Relaxed structures: Pm-3m KMgF3(110) on Pm-3m BaSnO3(110)

1 cell of KMgF3(110) on 1 of BaSnO3(110), with [001] along [001]; the film is strained by +4.4% and +4.4% in the plane and −2.5% along its normal. The learned potential PET-MAD placed the film on the substrate, for up to three pairs of terminations. DFT then relaxed up to 6 Å on each side of the interface, with the rest of the substrate held and the rest of the film rigid, and the same atoms of each slab alone.

The interface (7 Ba, 21 F, 7 K, 7 Mg, 21 O and 7 Sn atoms), relaxed in r2SCAN+rVV10:
70
Lattice="4.1233 0 0 0 5.8312 0 0 0 53.76" pbc="T T F"
O 2.063 4.471 7.326
Ba 0.001 5.684 8.335
O 0.001 2.621 8.479
Sn 2.063 2.974 8.576
O 2.062 1.304 9.774
O 2.058 4.23 10.147
O 4.123 0.017 11.406
Sn 2.061 5.826 11.41
Ba 4.121 2.889 11.456
O 2.062 1.458 12.879
O 2.062 4.373 12.879
Ba 0 0 14.336
O 0 2.916 14.336
Sn 2.062 2.916 14.336
O 2.062 1.458 15.794
O 2.062 4.373 15.794
O 0 0 17.252
Sn 2.062 0 17.252
Ba 0 2.916 17.252
O 2.062 1.458 18.71
O 2.062 4.373 18.71
Ba 0 0 20.168
O 0 2.916 20.168
Sn 2.062 2.916 20.168
O 2.062 1.458 21.625
O 2.062 4.373 21.625
O 0 0.004 23.084
Sn 2.062 0.002 23.081
Ba 0 2.902 23.077
O 2.062 4.338 24.477
O 2.062 1.411 24.597
O 0 2.774 25.978
Sn 2.062 2.941 25.971
Ba 0 5.76 26.022
O 2.062 4.357 27.351
F 2.062 1.355 27.453
K 0 2.854 28.858
Mg 2.062 5.652 28.862
F 0 5.783 28.852
F 2.062 1.321 30.207
F 2.062 4.241 30.252
F 0.001 2.767 31.6
Mg 2.062 2.762 31.596
K 0.002 5.7 31.601
F 2.062 1.299 32.96
F 2.062 4.216 32.974
K 0.001 2.763 34.339
F 0.001 5.678 34.339
Mg 2.062 5.678 34.339
F 2.062 1.305 35.701
F 2.062 4.221 35.701
F 0.001 2.763 37.063
Mg 2.062 2.763 37.063
K 0.001 5.678 37.063
F 2.062 1.305 38.426
F 2.062 4.221 38.426
K 0.001 2.763 39.788
F 0.001 5.678 39.788
Mg 2.062 5.678 39.788
F 2.062 1.305 41.15
F 2.062 4.221 41.15
Mg 2.063 2.747 42.539
F 0.001 2.778 42.531
K 0.002 5.632 42.489
F 2.062 1.192 43.749
F 2.062 4.057 44.08
F 0 5.487 45.203
Mg 2.062 5.715 45.151
K 4.123 2.524 45.47
F 2.061 1.232 46.446

The strained slab of Pm-3m KMgF3(110) alone (21 F, 7 K and 7 Mg atoms), relaxed in r2SCAN+rVV10:
35
Lattice="4.1233 0 0 0 5.8312 0 0 0 32" pbc="T T F"
F 2.061 1.246 6.638
K 4.123 2.526 7.579
F 4.123 5.484 7.856
Mg 2.061 5.707 7.901
F 2.061 4.024 8.936
F 2.062 1.151 9.341
Mg 2.063 2.747 10.501
F 0.001 2.769 10.508
K 0.002 5.643 10.56
F 2.063 4.272 11.821
F 2.064 1.363 11.959
K 0.003 2.767 13.263
F 0.003 5.683 13.263
Mg 2.065 5.683 13.263
F 2.065 1.309 14.625
F 2.065 4.225 14.625
F 0.003 2.767 15.988
Mg 2.065 2.767 15.988
K 0.003 5.683 15.988
F 2.065 1.309 17.35
F 2.065 4.225 17.35
K 0.003 2.767 18.712
F 0.003 5.683 18.712
Mg 2.065 5.683 18.712
F 2.065 1.309 20.075
F 2.065 4.225 20.075
K 0.004 5.636 21.414
F 0.003 2.782 21.455
Mg 2.066 2.752 21.464
F 2.064 1.196 22.673
F 2.064 4.061 23.005
F 0.003 5.491 24.128
Mg 2.064 5.719 24.076
K 0.002 2.528 24.395
F 2.063 1.237 25.37
